Relaxed structures from a DFT study of interstitial H at the inversion domain boundary of the type IDB* on (10-10) in AlN (P63mc)

They can include metastable forms and reference structures, such as a clean host or a free molecule. Learned potentials proposed many of the starting structures, and made any amorphous part.

A guest at one site (Al168HN168, charge +1), relaxed in r2SCAN:
337
Lattice="9.3213 0 0 0 9.9579 0 0 0 37.7299" pbc="T T T"
Al 3.208 4.93 0.791
Al 9.219 4.929 0.792
N 0.011 3.037 0.87
N 3.094 3.038 0.87
N 6.213 3.027 0.865
Al 6.214 4.925 0.858
N 0.004 7.975 0.867
N 3.101 7.975 0.867
N 6.213 8.008 0.863
Al 3.116 9.888 0.856
Al 6.213 9.909 0.858
Al 9.311 9.888 0.856
N 1.553 0.494 1.764
N 4.656 0.533 1.76
N 7.771 0.533 1.76
Al 1.552 2.362 1.755
Al 4.662 2.433 1.765
Al 7.765 2.433 1.764
N 1.553 5.471 1.753
N 4.67 5.521 1.768
N 7.757 5.521 1.768
Al 4.671 7.423 1.768
Al 7.756 7.423 1.768
Al 1.553 7.468 1.772
H 1.555 4.455 1.884
N 1.553 3.057 3.535
N 4.659 3.03 3.554
N 7.768 3.03 3.553
Al 4.668 4.927 3.57
Al 7.759 4.927 3.57
N 1.553 7.982 3.562
N 4.661 8.011 3.557
N 7.766 8.011 3.557
Al 1.553 9.895 3.577
Al 4.662 9.913 3.564
Al 7.765 9.913 3.564
Al 1.553 4.949 3.73
N 0.004 0.542 4.451
N 3.102 0.542 4.451
N 6.213 0.544 4.452
Al 3.112 2.438 4.455
Al 6.214 2.44 4.458
Al 9.315 2.438 4.455
N 3.126 5.532 4.479
N 6.213 5.524 4.456
N 9.301 5.532 4.479
Al 3.121 7.431 4.472
Al 6.213 7.422 4.462
Al 9.306 7.431 4.472
N 0 3.047 6.24
N 3.105 3.047 6.239
N 6.213 3.047 6.242
N 6.213 8.026 6.246
Al 3.118 4.934 6.297
Al 6.213 4.936 6.272
Al 9.308 4.935 6.297
N 3.107 8.029 6.25
N 9.32 8.029 6.25
Al 3.107 9.918 6.271
Al 6.213 9.916 6.266
Al 9.32 9.919 6.271
N 1.553 0.544 7.12
N 4.661 0.544 7.119
N 7.766 0.544 7.119
Al 1.553 2.462 7.126
Al 4.662 2.461 7.124
Al 7.765 2.461 7.124
N 1.553 5.522 7.123
N 4.666 5.525 7.13
N 7.761 5.525 7.13
Al 1.553 7.446 7.13
Al 4.663 7.446 7.132
Al 7.764 7.446 7.132
Al 1.553 0.645 9.013
Al 4.66 0.644 9.012
Al 7.767 0.644 9.012
N 1.553 2.566 8.993
N 4.66 2.565 8.993
N 7.767 2.565 8.993
Al 1.553 5.624 9.018
Al 4.662 5.626 9.021
Al 7.765 5.626 9.021
N 1.553 7.544 8.997
N 4.66 7.546 8.999
N 7.766 7.546 8.999
N -0.001 0.059 9.869
N 3.106 0.058 9.869
N 6.213 0.059 9.869
Al 3.107 3.147 9.87
Al 6.213 3.146 9.87
Al 9.32 3.147 9.87
N 3.107 5.037 9.871
N 6.213 5.036 9.875
N 9.32 5.037 9.871
Al -0.001 8.127 9.873
Al 3.106 8.127 9.873
Al 6.213 8.128 9.874
Al -0.001 0.656 11.676
Al 3.106 0.656 11.676
Al 6.213 0.656 11.676
N -0.001 2.553 11.66
N 3.106 2.553 11.66
N 6.213 2.553 11.66
Al -0.001 5.635 11.678
Al 3.106 5.635 11.678
Al 6.213 5.635 11.68
N -0.001 7.532 11.661
N 3.106 7.532 11.662
N 6.213 7.532 11.663
N 1.553 0.062 12.557
N 4.66 0.062 12.557
N 7.767 0.062 12.557
Al 1.553 3.14 12.564
Al 4.66 3.14 12.564
Al 7.767 3.14 12.564
N 1.553 5.041 12.558
N 4.66 5.041 12.559
N 7.767 5.041 12.559
Al 1.553 8.119 12.565
Al 4.66 8.119 12.565
Al 7.767 8.119 12.565
Al 1.553 0.651 14.359
Al 4.66 0.651 14.359
Al 7.767 0.651 14.359
N 1.553 2.55 14.351
N 4.66 2.55 14.351
N 7.767 2.55 14.351
Al 1.553 5.63 14.36
Al 4.66 5.63 14.36
Al 7.767 5.63 14.36
N 1.553 7.529 14.352
N 4.66 7.529 14.352
N 7.767 7.529 14.352
N -0.001 0.06 15.247
N 3.106 0.06 15.247
N 6.213 0.06 15.247
N -0.001 5.039 15.248
N 3.106 5.039 15.248
N 6.213 5.039 15.248
Al -0.001 3.139 15.253
Al 3.106 3.139 15.253
Al 6.213 3.139 15.253
Al -0.001 8.118 15.253
Al 3.106 8.118 15.253
Al 6.213 8.118 15.253
Al -0.001 0.649 17.046
Al 3.106 0.649 17.046
Al 6.213 0.649 17.045
N -0.001 2.548 17.041
N 3.106 2.548 17.041
N 6.213 2.548 17.041
Al -0.001 5.628 17.046
Al 3.106 5.628 17.046
Al 6.213 5.628 17.046
N -0.001 7.527 17.042
N 3.106 7.527 17.042
N 6.213 7.527 17.042
N 1.553 0.059 17.937
N 4.66 0.059 17.937
N 7.767 0.059 17.937
Al 1.553 3.138 17.94
Al 4.66 3.138 17.94
Al 7.767 3.138 17.94
N 1.553 5.038 17.938
N 4.66 5.038 17.937
N 7.767 5.038 17.937
Al 1.553 8.117 17.941
Al 4.66 8.117 17.94
Al 7.767 8.117 17.94
Al 1.553 0.648 19.733
Al 4.66 0.648 19.733
Al 7.767 0.648 19.733
N 1.553 2.548 19.731
N 4.66 2.548 19.731
N 7.767 2.548 19.731
Al 1.553 5.627 19.733
Al 4.66 5.627 19.733
Al 7.767 5.627 19.733
N 1.553 7.527 19.731
N 4.66 7.527 19.731
N 7.767 7.527 19.731
N -0.001 0.059 20.627
N 3.106 0.059 20.627
N 6.213 0.059 20.627
Al -0.001 3.138 20.627
Al 3.106 3.138 20.627
Al 6.213 3.138 20.627
N -0.001 5.038 20.627
N 3.106 5.038 20.627
N 6.213 5.038 20.627
Al -0.001 8.117 20.627
Al 3.106 8.117 20.627
Al 6.213 8.117 20.627
Al -0.001 0.648 22.421
Al 3.106 0.648 22.421
Al 6.213 0.648 22.421
N -0.001 2.549 22.421
N 3.106 2.549 22.421
N 6.213 2.549 22.421
Al -0.001 5.627 22.421
Al 3.106 5.627 22.421
Al 6.213 5.627 22.421
N -0.001 7.528 22.421
N 3.106 7.528 22.421
N 6.213 7.528 22.421
N 1.553 0.06 23.317
N 4.66 0.06 23.317
N 7.767 0.06 23.317
Al 1.553 3.142 23.309
Al 4.66 3.142 23.309
Al 7.767 3.142 23.309
N 1.553 5.039 23.317
N 4.66 5.039 23.317
N 7.767 5.039 23.317
Al 1.553 8.121 23.309
Al 4.66 8.121 23.309
Al 7.767 8.121 23.309
Al 1.553 0.654 25.113
Al 4.66 0.654 25.113
Al 7.767 0.654 25.113
N 1.553 2.543 25.108
N 4.66 2.543 25.108
N 7.767 2.543 25.108
Al 1.553 5.633 25.113
Al 4.66 5.633 25.113
Al 7.767 5.633 25.113
N 1.553 7.522 25.108
N 4.66 7.522 25.108
N 7.767 7.522 25.108
N -0.001 0.072 25.982
N 3.106 0.072 25.982
N 6.213 0.072 25.982
Al -0.001 3.13 25.971
Al 3.106 3.13 25.971
Al 6.214 3.13 25.971
N -0.001 5.05 25.981
N 3.106 5.05 25.981
N 6.213 5.05 25.981
Al -0.001 8.109 25.971
Al 3.106 8.109 25.971
Al 6.213 8.109 25.971
N -0.001 3.032 27.857
N 3.106 3.032 27.857
N 6.213 3.032 27.857
Al -0.001 4.952 27.854
Al 3.106 4.952 27.854
Al 6.213 4.952 27.854
N -0.001 8.011 27.857
N 3.106 8.011 27.857
N 6.213 8.011 27.857
Al -0.001 9.931 27.855
Al 3.106 9.931 27.855
Al 6.213 9.931 27.855
N 1.553 0.558 28.731
N 4.66 0.558 28.731
N 7.767 0.558 28.731
Al 1.553 2.448 28.712
Al 4.66 2.448 28.712
Al 7.767 2.448 28.712
N 1.553 5.537 28.729
N 4.66 5.537 28.729
N 7.767 5.537 28.729
Al 1.553 7.427 28.711
Al 4.66 7.427 28.711
Al 7.767 7.427 28.711
N 1.553 3.038 30.522
N 4.66 3.038 30.522
N 7.767 3.038 30.522
Al 1.553 4.935 30.515
Al 4.66 4.935 30.514
Al 7.767 4.935 30.514
N 1.553 8.017 30.522
N 4.66 8.018 30.521
N 7.767 8.018 30.521
Al 1.553 9.914 30.517
Al 4.66 9.914 30.517
Al 7.767 9.914 30.517
N -0.001 0.548 31.419
N 3.106 0.548 31.419
N 6.213 0.548 31.418
Al -0.001 2.448 31.405
Al 3.106 2.448 31.405
Al 6.213 2.448 31.405
N -0.001 5.527 31.415
N 3.106 5.527 31.415
N 6.213 5.527 31.413
Al -0.001 7.428 31.404
Al 3.107 7.428 31.404
Al 6.213 7.428 31.403
N -0.001 3.034 33.213
N 3.107 3.034 33.213
N 6.213 3.034 33.213
Al 3.107 4.933 33.195
Al 6.214 4.933 33.191
Al 9.32 4.933 33.195
N -0.001 8.013 33.212
N 3.107 8.013 33.212
N 6.214 8.015 33.211
Al -0.001 9.912 33.201
Al 3.106 9.912 33.201
Al 6.214 9.914 33.201
N 1.553 0.542 34.111
N 4.659 0.543 34.11
N 7.768 0.543 34.11
Al 1.553 2.441 34.093
Al 4.66 2.441 34.095
Al 7.767 2.441 34.095
N 1.553 5.522 34.104
N 4.662 5.524 34.1
N 7.765 5.524 34.1
Al 1.553 7.422 34.091
Al 4.661 7.424 34.093
Al 7.766 7.424 34.093
N 1.553 3.026 35.904
N 4.658 3.029 35.905
N 7.768 3.029 35.905
Al 1.553 4.922 35.877
Al 4.671 4.927 35.871
Al 7.756 4.927 35.872
N 1.553 8.007 35.901
N 4.661 8.009 35.902
N 7.766 8.009 35.902
Al 1.553 9.907 35.891
Al 4.663 9.909 35.891
Al 7.764 9.909 35.891
N 0 0.532 36.807
N 3.106 0.532 36.807
N 6.213 0.539 36.801
Al 0 2.432 36.787
Al 3.105 2.432 36.787
Al 6.213 2.437 36.791
N 3.112 5.522 36.777
N 6.213 5.516 36.8
N 9.315 5.522 36.777
Al 3.108 7.422 36.777
Al 6.214 7.42 36.79
Al 9.319 7.422 36.777

A guest at one site (Al168HN168, charge +1), relaxed in r2SCAN:
337
Lattice="9.3213 0 0 0 9.9579 0 0 0 37.7299" pbc="T T T"
Al 0.001 4.945 0.847
Al 3.111 4.945 0.848
Al 6.212 4.945 0.848
Al 0.001 9.925 0.846
Al 3.111 9.926 0.843
Al 6.212 9.926 0.843
N 0.001 3.047 0.859
N 3.11 3.046 0.861
N 6.213 3.046 0.861
N 0.001 8.023 0.86
N 3.113 8.026 0.85
N 6.21 8.026 0.85
Al 1.557 2.459 1.736
Al 4.662 2.455 1.747
Al 7.767 2.459 1.736
Al 1.566 7.429 1.722
Al 4.662 7.434 1.739
Al 7.757 7.429 1.722
N 1.556 0.561 1.752
N 4.662 0.556 1.757
N 7.768 0.561 1.752
N 1.556 5.53 1.758
N 4.662 5.534 1.761
N 7.767 5.53 1.758
Al 1.556 4.941 3.543
Al 4.662 4.944 3.546
Al 7.767 4.941 3.543
N 1.584 8.036 3.524
N 4.662 8.021 3.545
N 7.739 8.036 3.524
Al 1.578 9.925 3.527
Al 4.662 9.924 3.539
Al 7.745 9.925 3.527
N 1.544 3.036 3.556
N 4.662 3.045 3.557
N 7.779 3.036 3.556
Al 0.001 7.507 4.31
N 0.001 0.482 4.45
Al 0.001 2.378 4.385
Al 3.109 2.454 4.438
Al 6.214 2.454 4.438
N 0.001 5.597 4.406
Al 3.117 7.422 4.431
Al 6.206 7.422 4.431
N 3.111 0.558 4.45
N 6.212 0.558 4.45
N 3.103 5.525 4.455
N 6.22 5.525 4.455
N 0.001 2.798 6.241
N 3.094 3.039 6.249
N 6.229 3.039 6.249
Al 0.001 5.763 6.228
N 0.001 7.874 6.236
N 3.139 8.038 6.227
N 6.184 8.038 6.227
Al 0.001 9.855 6.248
Al 3.135 9.918 6.24
Al 6.188 9.918 6.24
H 0.002 3.805 6.281
Al 3.098 4.934 6.252
Al 6.225 4.934 6.252
N 1.555 0.446 7.135
N 7.768 0.446 7.135
N 4.662 0.559 7.124
Al 1.601 2.37 7.138
Al 7.722 2.37 7.138
Al 4.662 2.476 7.124
N 4.661 5.504 7.116
N 1.576 5.588 7.128
N 7.747 5.588 7.128
Al 4.662 7.422 7.117
Al 1.65 7.54 7.185
Al 7.674 7.54 7.185
Al 1.556 0.604 9.037
Al 4.662 0.647 9.014
Al 7.767 0.604 9.037
N 1.558 2.528 8.99
N 7.765 2.528 8.99
N 4.662 2.567 8.996
Al 1.554 5.633 9.02
Al 4.662 5.604 9.008
Al 7.769 5.633 9.02
N 4.662 7.529 8.993
N 1.56 7.562 9.031
N 7.763 7.562 9.031
N 0.001 0.047 9.892
N 3.119 0.05 9.884
N 6.204 0.05 9.884
Al 0.001 3.13 9.86
Al 3.106 3.137 9.873
Al 6.217 3.137 9.873
N 0.001 5.029 9.863
N 3.102 5.029 9.868
N 6.221 5.029 9.868
Al 0.001 8.125 9.908
Al 3.127 8.122 9.898
Al 6.196 8.123 9.898
Al 0.001 0.654 11.694
Al 3.111 0.651 11.69
Al 6.212 0.651 11.69
N 3.107 2.547 11.662
N 6.216 2.547 11.662
N 0.001 2.55 11.656
Al 0.001 5.621 11.684
Al 3.108 5.625 11.683
Al 6.215 5.625 11.683
N 0.001 7.518 11.678
N 3.112 7.522 11.675
N 6.211 7.522 11.675
N 1.556 0.055 12.565
N 4.662 0.055 12.569
N 7.768 0.055 12.565
Al 1.554 3.134 12.57
Al 4.662 3.134 12.571
Al 7.769 3.134 12.57
N 1.555 5.033 12.56
N 4.662 5.033 12.56
N 7.768 5.033 12.56
Al 1.556 8.111 12.579
Al 4.662 8.112 12.585
Al 7.767 8.111 12.579
Al 1.555 0.645 14.37
Al 4.662 0.646 14.372
Al 7.768 0.645 14.37
N 1.554 2.544 14.353
N 4.662 2.545 14.354
N 7.769 2.544 14.353
Al 1.555 5.623 14.368
Al 4.662 5.623 14.368
Al 7.769 5.623 14.368
N 1.555 7.522 14.36
N 4.662 7.522 14.363
N 7.768 7.522 14.36
N 0.001 0.054 15.253
N 3.108 0.054 15.254
N 6.215 0.054 15.254
Al 0.001 3.134 15.26
Al 3.108 3.134 15.26
Al 6.215 3.134 15.26
N 0.001 5.033 15.251
N 3.108 5.033 15.251
N 6.215 5.033 15.251
Al 0.001 8.112 15.264
Al 3.108 8.112 15.266
Al 6.215 8.112 15.266
N 0.001 2.544 17.045
N 3.108 2.544 17.045
N 6.215 2.544 17.045
N 0.001 7.523 17.047
N 3.108 7.522 17.048
N 6.215 7.522 17.048
Al 0.001 0.645 17.055
Al 3.108 0.645 17.056
Al 6.215 0.645 17.056
Al 0.001 5.623 17.054
Al 3.108 5.623 17.054
Al 6.215 5.623 17.054
N 1.554 0.055 17.942
N 4.662 0.055 17.942
N 7.769 0.055 17.942
Al 1.554 3.134 17.948
Al 4.662 3.134 17.948
Al 7.769 3.134 17.948
N 1.554 5.033 17.941
N 4.662 5.033 17.941
N 7.769 5.033 17.941
Al 1.554 8.113 17.95
Al 4.662 8.113 17.95
Al 7.769 8.113 17.95
Al 1.554 0.645 19.741
Al 4.662 0.645 19.741
Al 7.769 0.645 19.741
N 1.554 2.545 19.735
N 4.662 2.545 19.735
N 7.769 2.545 19.735
Al 1.554 5.624 19.741
Al 4.662 5.624 19.741
Al 7.769 5.624 19.741
N 1.554 7.524 19.736
N 4.662 7.524 19.736
N 7.769 7.524 19.736
N 0.001 0.056 20.631
N 3.108 0.056 20.631
N 6.215 0.056 20.631
Al 0.001 3.136 20.634
Al 3.108 3.136 20.634
Al 6.215 3.136 20.634
N 0.001 5.035 20.63
N 3.108 5.035 20.63
N 6.215 5.035 20.63
Al 0.001 8.115 20.635
Al 3.108 8.115 20.635
Al 6.215 8.115 20.635
Al 0.001 0.646 22.428
Al 3.108 0.646 22.428
Al 6.215 0.646 22.428
N 0.001 2.547 22.424
N 3.108 2.547 22.424
N 6.215 2.547 22.424
Al 0.001 5.625 22.428
Al 3.108 5.625 22.428
Al 6.215 5.625 22.428
N 0.001 7.526 22.425
N 3.108 7.526 22.425
N 6.215 7.526 22.425
N 1.554 0.059 23.32
N 4.662 0.059 23.319
N 7.769 0.059 23.32
Al 1.554 3.141 23.316
Al 4.662 3.141 23.316
Al 7.769 3.141 23.316
N 1.554 5.038 23.319
N 4.662 5.038 23.319
N 7.769 5.038 23.319
Al 1.554 8.12 23.316
Al 4.662 8.12 23.316
Al 7.769 8.12 23.316
Al 1.554 0.654 25.119
Al 4.662 0.654 25.119
Al 7.769 0.654 25.119
N 1.554 2.543 25.111
N 4.662 2.543 25.111
N 7.769 2.543 25.111
Al 1.554 5.633 25.119
Al 4.662 5.633 25.119
Al 7.769 5.633 25.119
N 1.554 7.522 25.111
N 4.662 7.522 25.111
N 7.769 7.522 25.111
N 0.001 0.072 25.982
N 3.108 0.072 25.982
N 6.215 0.072 25.982
Al 0.001 3.13 25.977
Al 3.108 3.13 25.977
Al 6.215 3.13 25.977
N 0.001 5.051 25.982
N 3.108 5.051 25.982
N 6.215 5.051 25.982
Al 0.001 8.109 25.977
Al 3.108 8.109 25.977
Al 6.215 8.109 25.977
N 0.001 3.035 27.858
N 3.108 3.035 27.858
N 6.215 3.035 27.858
Al 0.001 4.955 27.859
Al 3.108 4.955 27.86
Al 6.215 4.955 27.86
N 0.001 8.014 27.858
N 3.108 8.014 27.858
N 6.215 8.014 27.858
Al 0.001 9.934 27.859
Al 3.108 9.934 27.859
Al 6.215 9.934 27.859
N 1.554 0.563 28.73
N 4.662 0.563 28.73
N 7.769 0.563 28.73
Al 1.554 2.452 28.717
Al 4.662 2.452 28.717
Al 7.769 2.452 28.717
N 1.554 5.542 28.73
N 4.662 5.542 28.73
N 7.769 5.542 28.73
Al 1.554 7.431 28.716
Al 4.662 7.431 28.716
Al 7.769 7.431 28.716
N 1.554 3.046 30.521
N 4.662 3.046 30.521
N 7.769 3.046 30.521
Al 1.554 4.943 30.52
Al 4.662 4.943 30.52
Al 7.769 4.943 30.52
N 1.554 8.025 30.521
N 4.662 8.025 30.521
N 7.769 8.025 30.521
Al 1.554 9.922 30.52
Al 4.662 9.922 30.52
Al 7.769 9.922 30.52
N 0.001 0.558 31.416
N 3.108 0.558 31.416
N 6.215 0.558 31.416
Al 0.001 2.458 31.408
Al 3.108 2.458 31.408
Al 6.215 2.458 31.408
N 0.001 5.536 31.416
N 3.108 5.536 31.416
N 6.215 5.536 31.416
Al 0.001 7.437 31.408
Al 3.108 7.437 31.407
Al 6.215 7.437 31.407
N 0.001 3.047 33.211
N 3.108 3.048 33.21
N 6.215 3.048 33.21
Al 0.001 4.947 33.202
Al 3.108 4.947 33.202
Al 6.215 4.947 33.202
N 0.001 8.026 33.21
N 3.107 8.026 33.209
N 6.216 8.026 33.209
Al 0.001 9.926 33.202
Al 3.108 9.926 33.201
Al 6.215 9.926 33.201
N 1.554 0.558 34.105
N 4.662 0.559 34.104
N 7.769 0.558 34.105
Al 1.555 2.458 34.096
Al 4.662 2.458 34.095
Al 7.768 2.458 34.096
N 1.554 5.537 34.106
N 4.662 5.537 34.105
N 7.769 5.537 34.106
Al 1.554 7.437 34.094
Al 4.662 7.436 34.092
Al 7.769 7.437 34.094
N 1.555 3.047 35.901
N 4.662 3.048 35.899
N 7.768 3.047 35.901
Al 1.555 4.947 35.889
Al 4.662 4.946 35.888
Al 7.768 4.947 35.889
N 1.555 8.026 35.898
N 4.662 8.027 35.894
N 7.769 8.026 35.898
Al 1.555 9.926 35.888
Al 4.662 9.926 35.886
Al 7.768 9.926 35.888
N 0.001 0.557 36.795
N 3.109 0.559 36.793
N 6.214 0.559 36.793
Al 0.001 2.456 36.782
Al 3.109 2.458 36.783
Al 6.214 2.458 36.783
N 0.001 5.537 36.796
N 3.109 5.536 36.796
N 6.214 5.536 36.796
Al 0.001 7.436 36.78
Al 3.11 7.435 36.777
Al 6.213 7.435 36.777
